Relaxed surfaces of La6Ir2O (P21/c)

Miller indices refer to the conventional cell with roughly a = 6.6 Å, b = 7.4 Å, c = 12.0 Å, beta = 122.1°. A slab's termination, or an adsorbate's site, needn't be the most stable one. Unless it was free, the lattice is the bulk crystal's, which may come from another functional.

A (10-4) slab (24 Ir, 72 La and 12 O atoms), relaxed in r2SCAN+rVV10:
108
Lattice="7.2811 0 0 0 22.7004 0 0 0 33.4046" pbc="T T F"
O 0.237 22.499 8.184
La 2.27 0.506 8.823
La 1.146 11.888 8.843
La 3.308 19.077 8.859
Ir 0.882 17.935 8.958
La 6.039 1.26 9.14
Ir 2.805 6.71 9.096
La 0.33 7.829 9.104
La 1.291 4.348 9.212
La 2.396 15.605 9.167
La 6.872 20.519 9.195
La 4.776 12.79 9.297
La 4.103 9.181 9.399
La 5.949 16.434 9.773
La 5.008 5.202 9.853
Ir 6.465 10.512 10.194
Ir 4.391 21.478 10.298
O 3.68 17.183 10.687
O 0.025 5.769 10.795
Ir 0.811 1.737 11.014
Ir 2.725 12.822 11.131
La 1.344 18.01 11.802
La 2.307 6.685 11.943
La 0.247 13.732 11.94
La 3.341 2.425 11.971
La 1.2 10.289 12.161
La 4.873 18.865 12.217
La 2.39 21.65 12.165
La 6.132 7.515 12.351
La 3.967 15.306 12.501
La 6.971 3.968 12.591
La 6.01 22.538 12.56
La 4.886 11.141 12.651
Ir 6.491 16.427 12.91
Ir 4.436 5.113 12.989
O 3.608 0.494 13.688
O 0.017 11.852 13.732
Ir 2.865 18.758 14.361
Ir 0.787 7.312 14.585
La 1.293 1.269 14.839
La 2.332 12.64 14.819
La 0.356 19.825 14.934
La 3.302 8.435 15.028
La 1.165 16.289 15.095
La 4.792 2.127 15.247
La 2.499 4.885 15.202
La 6.133 13.488 15.258
La 6.952 9.997 15.476
La 3.981 21.353 15.47
La 4.959 17.177 15.573
La 5.957 5.783 15.664
Ir 4.441 11.088 16.073
Ir 6.466 22.44 16.079
O 0.018 17.898 16.639
O 3.659 6.512 16.765
Ir 2.825 1.969 17.326
Ir 0.8 13.321 17.332
La 2.316 18.627 17.741
La 1.318 7.233 17.832
La 0.341 3.057 17.935
La 3.311 14.413 17.929
La 2.493 10.921 18.147
La 6.14 19.525 18.203
La 1.152 22.282 18.158
La 4.806 8.12 18.31
La 6.943 15.974 18.377
La 3.997 4.584 18.471
La 4.934 0.44 18.565
La 5.973 11.769 18.586
Ir 4.428 17.098 18.819
Ir 6.505 5.652 19.043
O 7.248 1.215 19.717
O 3.658 12.557 19.673
Ir 0.796 19.297 20.416
Ir 2.851 7.982 20.495
La 2.37 1.871 20.844
La 1.245 13.269 20.754
La 3.33 20.442 20.814
La 0.326 9.103 20.903
La 2.491 16.895 21.054
La 6.031 2.76 21.239
La 1.232 5.544 21.188
La 4.841 14.121 21.244
La 6.981 21.984 21.434
La 3.888 10.678 21.464
La 5.948 17.724 21.462
La 4.985 6.399 21.602
Ir 6.366 11.588 22.274
Ir 4.452 22.673 22.391
O 3.666 18.64 22.61
O 0.04 7.227 22.718
Ir 0.751 2.931 23.107
Ir 2.825 13.897 23.21
La 2.308 7.976 23.632
La 1.367 19.208 23.551
La 0.462 15.229 24.005
La 1.135 11.619 24.107
La 3.232 3.89 24.21
La 6.037 8.804 24.238
La 4.931 20.062 24.192
La 2.398 0.449 24.265
La 3.971 16.581 24.301
Ir 6.445 17.699 24.309
Ir 4.522 6.474 24.447
La 6.949 5.332 24.546
La 5.911 1.204 24.581
La 4.787 12.521 24.562
O 3.878 1.91 25.221

A (11-2) slab (12 Ir, 36 La and 6 O atoms), relaxed in r2SCAN+rVV10 with the first 20 atoms held:
54
Lattice="9.8642 0 0 -4.7362 11.3512 0 0 0 28.5093" pbc="T T F"
La 4.426 1.688 11.948
O 0.319 6.797 12.191
La 0.948 0.554 12.433
La 2.807 7.677 12.558
La 1.196 4.45 12.872
La 7.667 2.489 13.358
Ir 3.774 10.181 13.583
Ir -1.654 10.694 13.929
La 4.99 4.794 14.095
La 6.278 8.573 14.154
O 5.374 2.242 14.376
La -0.265 7.263 14.597
La 1.023 11.042 14.657
Ir 7.667 5.142 14.822
Ir 2.239 5.655 15.169
La 3.082 1.996 15.394
La 9.553 0.034 15.88
La 3.206 8.16 16.194
La -0.064 3.931 16.319
O 5.694 9.039 16.561
La 7.225 5.991 7.726
O 5.477 4.653 8.003
La 0.585 9.477 8.159
La 5.853 2.42 8.446
La 2.268 0.537 8.944
Ir -1.713 7.973 9.398
La -0.393 2.648 9.75
La 0.811 6.276 9.801
Ir 2.466 8.451 9.835
La 4.297 5.083 9.99
La 5.421 8.865 9.995
O -4.46 11.29 10.016
Ir 2.254 2.883 10.516
Ir 6.75 3.245 10.845
La 2.904 11.127 10.895
La -0.502 9.169 11.54
La -2.181 5.925 11.745
La 6.31 2.741 16.792
La -1.668 9.855 16.939
La 6.491 6.651 17.193
La 3.117 4.715 17.838
Ir 8.523 1.679 18.173
Ir 4.034 0.862 18.267
La 1.863 10.798 18.623
O 0.609 4.596 18.751
La 0.598 6.998 18.825
Ir 3.548 7.377 18.906
La 5.169 9.592 18.93
La 1.366 1.905 18.981
Ir -2.173 7.912 19.341
La -1.394 3.951 19.784
La 4.967 2.306 20.242
La 5.402 6.367 20.587
La -1.337 10.102 20.576

A (023) slab (20 Ir, 60 La and 10 O atoms), relaxed in r2SCAN+rVV10 with the first 26 atoms held:
90
Lattice="6.6549 0 0 -0.7307 29.7511 0 0 0 27.6995" pbc="T T F"
La 5.514 3.219 11.635
La 5.277 12.761 11.811
La 3.92 27.704 11.967
La 0.57 16.165 12.279
La 2.575 1.118 12.464
O 0 5.346 12.763
La 4.08 9.574 13.062
La 5.355 24.278 13.248
La 2.004 12.739 13.56
La 0.648 27.682 13.716
Ir 2.503 25.288 13.807
La 1.141 7.473 13.892
La 1.767 22.509 13.948
Ir 0.276 10.21 14.025
Ir 6.013 18.03 13.973
O 2.779 28.996 13.999
La 4.523 5.731 14.051
La 5.148 20.768 14.106
Ir 3.786 2.952 14.192
La 5.642 0.558 14.283
La 4.286 15.502 14.439
La 0.935 3.962 14.751
La 2.21 18.666 14.936
O -0.365 22.894 15.235
La 3.714 27.123 15.534
La 5.72 12.075 15.719
La 4.563 4.581 8.115
O 0.156 0.303 8.177
La 5.361 18.934 8.352
La 1.262 2.203 8.644
La 1.649 7.309 8.634
La 4.368 25.253 8.706
La 1.19 22.161 8.772
La 1.823 17.142 8.932
La 4.727 0.355 9.063
La 5.274 15.22 9.159
Ir 0.245 4.819 9.278
La 4.275 10.252 9.397
Ir 6.127 12.285 9.411
Ir 2.886 19.602 9.369
O 2.906 23.664 9.352
Ir 2.924 27.318 9.499
La 0.284 28.394 9.642
La 2.177 13.281 9.826
O -0.378 17.548 10.14
La 4.081 21.877 10.631
La 5.576 6.854 10.928
La 1.525 24.966 11.021
La 1.013 10.098 11.135
Ir 2.725 7.824 11.163
O 3.158 11.461 11.318
Ir 3.35 15.276 11.322
La 2.093 4.982 11.423
Ir 6.431 0.412 11.546
La 0.911 19.658 11.486
Ir 0.154 22.347 11.517
La 4.206 17.959 11.634
La 1.119 15.459 15.916
La 2.268 0.574 15.96
Ir 2.89 13.069 16.326
La 2.104 10.297 16.359
La 0.765 24.994 16.394
Ir 6.166 5.894 16.477
La 5.411 8.588 16.503
O 3.196 16.738 16.599
La 4.17 23.236 16.551
Ir 3.544 20.381 16.828
Ir -0.213 27.662 16.76
La 4.781 3.244 16.94
La 5.301 18.102 16.86
La 0.711 21.373 17.103
La 2.252 6.362 17.348
O 0.06 10.673 17.833
La 4.076 14.835 18.108
Ir 0.101 15.839 18.307
La 5.257 29.626 18.337
Ir 3.392 0.914 18.351
La 2.01 17.864 18.541
O 3.409 4.563 18.641
Ir 3.461 8.612 18.649
Ir 5.953 23.438 18.733
La 1 13.068 18.761
La 1.725 27.938 18.823
La 4.546 11.037 19.114
La 5.077 25.991 19.14
La 5.134 6.065 19.215
La 1.942 2.999 19.276
La 4.571 20.883 19.345
La 0.988 9.302 19.635
La 1.686 23.677 19.886

A (21-1) slab (16 Ir, 48 La and 8 O atoms), relaxed in r2SCAN+rVV10 with the first 30 atoms held:
72
Lattice="12.4558 0 0 -3.7481 13.4359 0 0 0 27.2459" pbc="T T F"
Ir 2.739 0.953 11.52
La -0.511 9.328 11.506
La 2.021 3.944 11.889
La 4.636 10.493 11.977
La 8.493 1.005 12.05
La 10.874 4.22 12.095
Ir -0.055 6.561 12.153
Ir 4.702 4.912 12.26
La 6.229 7.253 12.318
La 0.011 0.979 12.436
La 8.61 10.468 12.362
La 2.625 7.528 12.523
La 5.157 2.144 12.906
Ir 1.907 10.519 12.892
La -0.783 12.396 13.578
O 0.195 3.17 13.668
O -1.679 9.888 13.668
La 9.881 7.38 13.759
La 7.689 4.195 14.431
Ir 7.191 9.256 14.444
La 6.473 12.247 14.813
La 0.38 5.36 14.901
La 0.488 9.307 14.974
La 2.869 12.523 15.019
Ir 8.144 1.428 15.077
La 1.973 2.12 15.242
Ir -3.302 13.214 15.184
La 4.354 5.335 15.286
La 10.825 2.395 15.447
La 4.462 9.282 15.36
La 9.213 4.696 7.759
O 10.684 6.188 8.44
La 7.497 1.005 8.608
O 0.116 0.171 8.653
La 6.247 8.983 8.726
La -0.12 2.345 8.899
Ir 7.055 6.284 9.027
La 0.305 6.162 9.248
La 2.768 9.526 9.152
La -1.958 12.242 9.209
La 4.073 2.19 9.549
La 4.306 6.105 9.47
Ir 4.169 11.799 9.487
La 6.844 12.586 9.495
Ir 8.576 10.224 9.669
Ir 9.685 2.451 9.778
La 9.349 7.483 9.975
O 6.268 1.606 10.617
O 4.403 8.341 10.612
La 7.21 4.08 10.702
La 1.628 12.527 10.889
La -2.888 10.409 15.814
Ir 10.154 5.436 15.994
La 7.475 7.266 16.461
La 5.667 2.273 16.618
O 4.654 11.44 16.72
O 6.6 4.765 16.757
La -0.299 12.29 17.341
Ir 3.171 3.945 17.518
La 2.242 7.12 17.745
Ir 0.493 9.482 17.695
Ir 4.847 7.99 17.826
La 8.499 0.203 17.864
La -0.028 0.256 17.918
La 8.78 4.189 17.851
La -1.513 7.6 18.042
La 0.385 4.047 18.148
La 6.335 10.271 18.182
Ir 5.688 0.087 18.277
La 2.799 10.739 18.59
La 5.384 5.414 18.764
La 3.622 1.924 19.414

A (102) slab (16 Ir, 48 La and 8 O atoms), relaxed in r2SCAN+rVV10 with the first 32 atoms held:
72
Lattice="7.2811 0 0 0 22.0484 0 0 0 26.9107" pbc="T T F"
La 0.333 10.485 11.443
La 3.307 21.509 11.443
La 1.157 6.51 11.563
La 2.484 17.534 11.563
La 2.328 3.005 11.907
O 0 4.301 11.931
La 1.313 14.029 11.907
O 3.641 15.326 11.931
La 4.953 5.597 11.955
La 5.968 16.622 11.955
La 6.124 2.093 12.3
La 4.797 13.117 12.3
La 3.974 9.142 12.419
La 6.948 20.166 12.419
Ir 6.494 8.076 12.994
Ir 4.428 19.1 12.994
Ir 2.853 5.635 13.917
Ir 0.788 16.659 13.917
La 0.333 4.569 14.492
La 3.307 15.593 14.492
La 1.157 0.594 14.611
La 2.484 11.618 14.611
La 1.313 8.114 14.955
O 3.641 9.41 14.98
La 5.968 10.706 15.004
La 2.328 19.138 14.955
O 0 20.434 14.98
La 4.953 21.73 15.004
La 4.797 7.202 15.348
La 6.124 18.226 15.348
La 3.974 3.227 15.467
La 6.948 14.251 15.467
La 3.331 5.242 8.336
La 0.31 16.266 8.336
La 2.5 1.348 8.509
La 1.141 12.372 8.509
Ir 0.939 6.456 8.72
La 2.203 9.003 8.733
Ir 2.701 17.48 8.72
La 1.437 20.028 8.733
O 7.194 10.294 8.837
O 3.728 21.319 8.837
La 5.914 0.583 8.874
La 5.007 11.607 8.874
La 6.084 8.145 9.16
La 4.838 19.169 9.16
La 6.942 4.047 9.321
La 3.979 15.072 9.321
Ir 4.381 2.961 9.985
Ir 6.54 13.985 9.985
Ir 0.793 0.407 10.658
Ir 2.847 11.431 10.658
Ir 6.488 2.28 16.253
Ir 4.434 13.304 16.253
Ir 0.741 10.751 16.925
Ir 2.9 21.775 16.925
La 3.302 9.664 17.59
La 0.339 20.688 17.59
La 2.443 5.567 17.751
La 1.197 16.591 17.751
La 1.367 2.105 18.037
La 2.274 13.129 18.037
O 3.553 3.417 18.073
O 0.087 14.441 18.073
La 5.844 4.708 18.178
Ir 4.58 7.256 18.191
La 5.078 15.732 18.178
Ir 6.342 18.28 18.191
La 4.781 1.339 18.402
La 6.141 12.364 18.402
La 6.971 8.469 18.575
La 3.95 19.493 18.575

A (111) slab (12 Ir, 36 La and 6 O atoms), relaxed in r2SCAN+rVV10 with the first 20 atoms held:
54
Lattice="9.8642 0 0 -1.1313 13.903 0 0 0 26.7494" pbc="T T F"
La 5.439 9.304 11.388
La 9.307 1.622 11.793
La 4.18 5.88 12.045
La -0.631 8.265 12.119
La 5.147 12.841 12.135
La 2.074 10.78 12.423
Ir 2.046 7.694 12.689
La 7.42 4.817 13.268
Ir 6.482 7.538 13.288
O 5.128 3.775 13.375
O 4.562 10.727 13.375
Ir 3.774 0.012 13.461
La 2.836 2.733 13.481
Ir 7.079 13.759 14.06
La 7.05 10.673 14.326
La 3.978 8.612 14.615
La -0.108 13.189 14.63
La 6.076 1.67 14.705
La 0.949 5.928 14.957
La 3.686 12.149 15.361
La 0.047 12.737 7.89
La 8.334 9.6 8.641
La 3.888 11.4 8.61
La 0.908 2.534 8.666
La 7.864 0.336 8.76
La 7.548 5.97 9.481
O 0.389 0.317 9.644
La 1.801 8.167 9.616
Ir 1.095 10.986 9.664
Ir 6.427 11.529 9.725
O -0.496 7.492 9.766
Ir 8.267 3.507 10.174
La 2.983 0.222 10.696
Ir 2.613 3.215 10.686
La 5.511 2.799 10.943
La 8.661 12.155 11.228
La 0.713 5.041 11.315
La 9.543 2.509 15.434
La 0.464 9.298 15.521
La 4.745 4.751 15.807
Ir 7.643 4.336 16.063
La 7.273 7.329 16.054
Ir 1.989 4.043 16.576
O 0.887 0.058 16.983
Ir 2.697 9.924 17.025
O 0.003 7.234 17.106
Ir 8.03 10.467 17.085
La 7.323 13.286 17.133
La 2.708 1.58 17.268
La 2.392 7.214 17.989
La 9.348 5.016 18.084
La 5.236 10.053 18.139
La 0.79 11.853 18.109
La 9.078 8.716 18.859

A (103) slab (20 Ir, 60 La and 10 O atoms), relaxed in r2SCAN+rVV10 with the first 33 atoms held:
90
Lattice="7.2811 0 0 0 28.1297 0 0 0 28.1286" pbc="T T F"
La 5.968 27.952 11.839
La 3.307 4.737 11.86
Ir 6.494 19.345 11.946
Ir 2.853 16.818 12.599
La 6.948 3.296 12.685
La 2.328 8.21 12.705
La 1.157 11.731 12.742
O 0 9.496 12.87
La 6.124 7.261 12.997
La 4.953 10.782 13.034
Ir 4.428 2.174 13.141
La 0.333 15.696 13.055
Ir 0.788 27.777 13.793
La 3.974 14.256 13.879
La 1.313 19.17 13.9
La 2.484 22.691 13.937
O 3.641 20.455 14.064
La 4.797 18.22 14.192
La 5.968 21.741 14.229
La 3.307 26.655 14.249
Ir 6.494 13.134 14.335
Ir 2.853 10.607 14.988
La 2.328 1.999 15.094
La 1.157 5.52 15.132
La 6.948 25.215 15.074
O 0 3.285 15.259
La 6.124 1.05 15.386
La 4.953 4.571 15.423
La 0.333 9.485 15.444
Ir 4.428 24.093 15.53
Ir 0.788 21.566 16.183
La 3.974 8.045 16.269
La 1.313 12.958 16.289
La 1.059 24.03 8.074
La 0.284 27.881 8.189
La 4.758 23.147 8.429
Ir 2.632 0.998 8.794
La 1.344 3.517 9.048
La 2.512 6.895 9.136
La 3.88 26.621 9.076
La 4.775 2.634 9.228
O 3.706 4.79 9.265
La 3.358 10.812 9.4
La 5.936 6.109 9.461
Ir 6.457 25.475 9.556
Ir 0.989 11.998 9.916
La 6.954 9.524 10.249
Ir 2.774 23.19 10.248
La 2.294 14.517 10.285
La 1.098 17.92 10.336
La 6.149 13.652 10.447
O 7.231 15.834 10.482
La 4.947 17.118 10.678
Ir 4.392 8.363 10.781
La 0.302 21.83 10.766
Ir 0.811 5.789 11.221
La 3.965 20.552 11.487
La 1.3 25.367 11.524
La 2.427 0.768 11.62
O 3.633 26.688 11.627
La 4.826 24.469 11.855
La 2.457 16.454 16.297
La 4.859 12.01 16.532
O 3.653 14.209 16.501
La 5.976 15.526 16.633
La 3.298 20.33 16.607
Ir 6.482 7.007 16.944
Ir 2.889 4.401 17.338
La 6.92 19.13 17.547
La 2.313 23.776 17.451
O 0.047 25.081 17.638
La 1.129 27.255 17.682
La 6.149 23.014 17.769
La 4.966 26.401 17.832
La 0.323 3.247 17.88
Ir 4.479 17.626 17.882
Ir 6.292 0.781 18.214
Ir 0.774 15.214 18.584
La 3.921 1.956 18.734
La 1.362 6.644 18.695
La 2.449 10.129 18.789
O 3.557 7.963 18.866
La 4.774 5.852 18.98
La 5.856 9.213 19.127
La 3.331 14.268 19.051
Ir 4.58 11.742 19.356
La 2.366 17.822 19.735
O 0.251 18.591 19.749
La 6.991 12.868 19.919
La 6.207 16.829 20.146

A (121) slab (16 Ir, 48 La and 8 O atoms), relaxed in r2SCAN+rVV10 with the first 32 atoms held:
72
Lattice="12.4558 0 0 4.6466 14.4421 0 0 0 25.9982" pbc="T T F"
La 14.624 12.262 11.068
La 11.02 12.606 11.064
Ir 8.339 11.613 11.357
Ir 10.939 0.703 11.54
La 8.579 6.257 11.549
La 3.16 8.741 11.665
La 4.236 1.066 11.93
La 0.901 2.491 11.918
O 8.395 3.769 11.901
La 3.433 5.047 11.883
La 12.553 6.472 11.871
La 5.82 13.239 12.136
La 8.21 1.28 12.252
Ir 5.85 6.834 12.261
Ir 13.097 10.367 12.444
La 10.416 9.374 12.737
La 6.813 9.717 12.733
O 2.264 6.804 13.261
La 10.172 3.891 13.789
La 6.569 4.234 13.784
Ir 3.888 3.241 14.078
Ir 11.134 6.774 14.261
La 8.774 12.328 14.27
La 11.164 0.369 14.386
La 13.552 8.561 14.638
O 8.59 9.839 14.621
La 3.628 11.117 14.604
La 12.748 12.542 14.591
La 4.431 7.136 14.651
La 13.825 4.867 14.856
La 8.406 7.351 14.972
Ir 6.046 12.905 14.981
La 10.801 6.234 8.251
La 12.595 14.308 8.35
La 14.431 6.278 8.468
O 6.568 9.223 8.692
La 5 10.783 8.79
La 2.739 2.612 8.941
Ir 8.398 5.657 8.907
Ir 3.006 8.864 9.02
La 12.296 0.536 9.187
La 8.036 13.503 9.171
La 5.714 7.136 9.304
La 8.687 9.449 9.317
La 12.859 9.88 9.317
O 12.896 12.331 9.371
Ir 12.883 4.41 9.725
Ir 5.98 0.799 9.873
La 6.578 3.613 9.924
La 10.145 3.297 10.017
O 2.064 0.748 10.416
La 6.044 1.087 15.357
La 2.267 1.282 15.408
Ir 9.009 2.074 15.535
O 14.923 12.828 16.131
La 6.824 10.293 16.519
La 10.384 9.991 16.603
Ir 11.013 12.835 16.614
Ir 4.069 9.157 16.79
O 4.117 1.286 17.014
La 4.118 3.687 17.102
La 11.294 6.519 17.126
La 8.197 4.212 17.165
La 11.74 2.734 17.337
La 4.698 13.119 17.342
La 8.918 0.061 17.457
Ir 13.784 4.693 17.47
Ir 8.591 7.818 17.617
La 14.292 10.96 17.579
La 2.489 7.219 18.003
La 9.052 13.786 18.096
La 6.157 7.314 18.243

A (112) slab (16 Ir, 48 La and 8 O atoms), relaxed in r2SCAN+rVV10 with the first 28 atoms held:
72
Lattice="9.8642 0 0 3.3585 17.6435 0 0 0 27.145" pbc="T T F"
O 9.618 5.56 11.509
La 2.046 6.602 11.615
Ir 6.535 9.537 11.63
La 5.513 0.909 11.83
La 6.564 12.613 11.993
La 9.636 14.689 12.128
Ir 10.972 9.263 12.185
La 12.665 17.387 12.336
La 0.702 3.229 12.385
O 9.052 12.368 12.914
La 4.18 3.863 13.444
La 5.439 7.348 13.493
Ir 7.132 15.473 13.644
La 8.468 10.046 13.701
La 11.54 12.123 13.836
La 9.233 6.183 13.999
La 2.836 0.49 14.214
Ir 11.569 15.199 14.199
O 5.128 1.532 14.32
La 7.42 2.574 14.427
Ir 2.046 5.509 14.442
La 4.381 14.525 14.642
La 2.074 8.585 14.805
La 5.147 10.662 14.939
Ir 6.482 5.235 14.997
La 8.175 13.359 15.147
La 9.435 16.845 15.197
O 4.562 8.34 15.726
La 4.525 15.329 7.923
La 2.84 12.192 8.112
La 7.446 2.624 8.263
La 2.012 8.699 8.296
La 8.371 13.97 8.374
O 4.062 9.724 8.757
La 6.281 10.616 8.766
Ir 7.036 5.265 8.928
Ir 2.637 6.188 8.896
La 9.922 5.088 8.988
La 11.2 16.671 9.135
La 1.004 1.133 9.305
La 5.237 7.26 9.425
Ir 5.569 13.309 9.363
La 4.022 3.786 9.475
Ir 10.881 13.824 9.566
O 3.8 16.421 9.926
La 9.867 11.286 10.641
Ir 8.296 1.685 10.685
La 8.588 7.853 10.67
La 6.35 16.219 10.939
La 3.311 14.207 11.127
La 3.779 10.26 11.247
Ir 2.831 1.728 11.428
La 7.317 4.454 11.49
La 0.899 3.358 16.011
La 12.802 17.542 16.125
La 4.008 5.991 16.467
Ir 7.281 10.971 16.574
Ir 2.719 11.43 16.596
La 7.081 8.07 16.679
La 4.78 2.034 16.91
Ir 2.054 1.038 17.112
Ir 7.71 1.727 17.14
La 11.773 14.103 17.082
O 4.276 14.784 17.116
La 9.801 10.633 17.514
La 7.467 4.515 17.616
La 6.122 16.175 17.627
La 10.594 6.481 17.736
La 3.772 9.224 17.898
La 5.151 12.587 17.926
O 9.9 4.311 18.227
La 9.901 2.162 19.021

A (010) slab (8 Ir, 24 La and 4 O atoms), relaxed in r2SCAN+rVV10:
36
Lattice="6.6549 0 0 -0.3653 10.0994 0 0 0 29.1871" pbc="T T F"
La 0.878 0.289 8.017
La 1.003 4.372 7.995
La 4.078 2.673 8.675
La 2.625 7.354 9.15
O 3.06 4.787 9.164
Ir 0.087 8.084 9.522
Ir 0.035 2.568 9.805
La 5.302 5.713 10.48
La 4.887 9.587 10.66
La 1.962 0.699 11.428
La 2.014 4.437 11.454
Ir 3.432 7.249 11.976
La 5.555 2.472 12.475
O 6.504 0.134 12.766
La 0.663 7.716 12.8
Ir 2.839 2.72 13.612
La 4.158 9.373 14.063
La 4.296 5.677 14.225
La 1.151 0.627 14.962
La 1.014 4.323 15.124
Ir 5.984 7.77 15.575
La 4.173 2.667 16.387
O 2.994 5.184 16.422
La 2.045 7.522 16.712
Ir 0.287 2.199 17.212
La 5.159 9.487 17.733
La 5.107 5.749 17.759
La 1.742 4.537 18.527
La 2.158 0.664 18.707
Ir 3.18 7.618 19.382
Ir 3.597 3.034 19.665
La 6.135 2.305 20.037
O 6.205 9.837 20.023
La 0.568 7.722 20.513
La 4.023 5.339 21.171
La 4.148 9.422 21.193
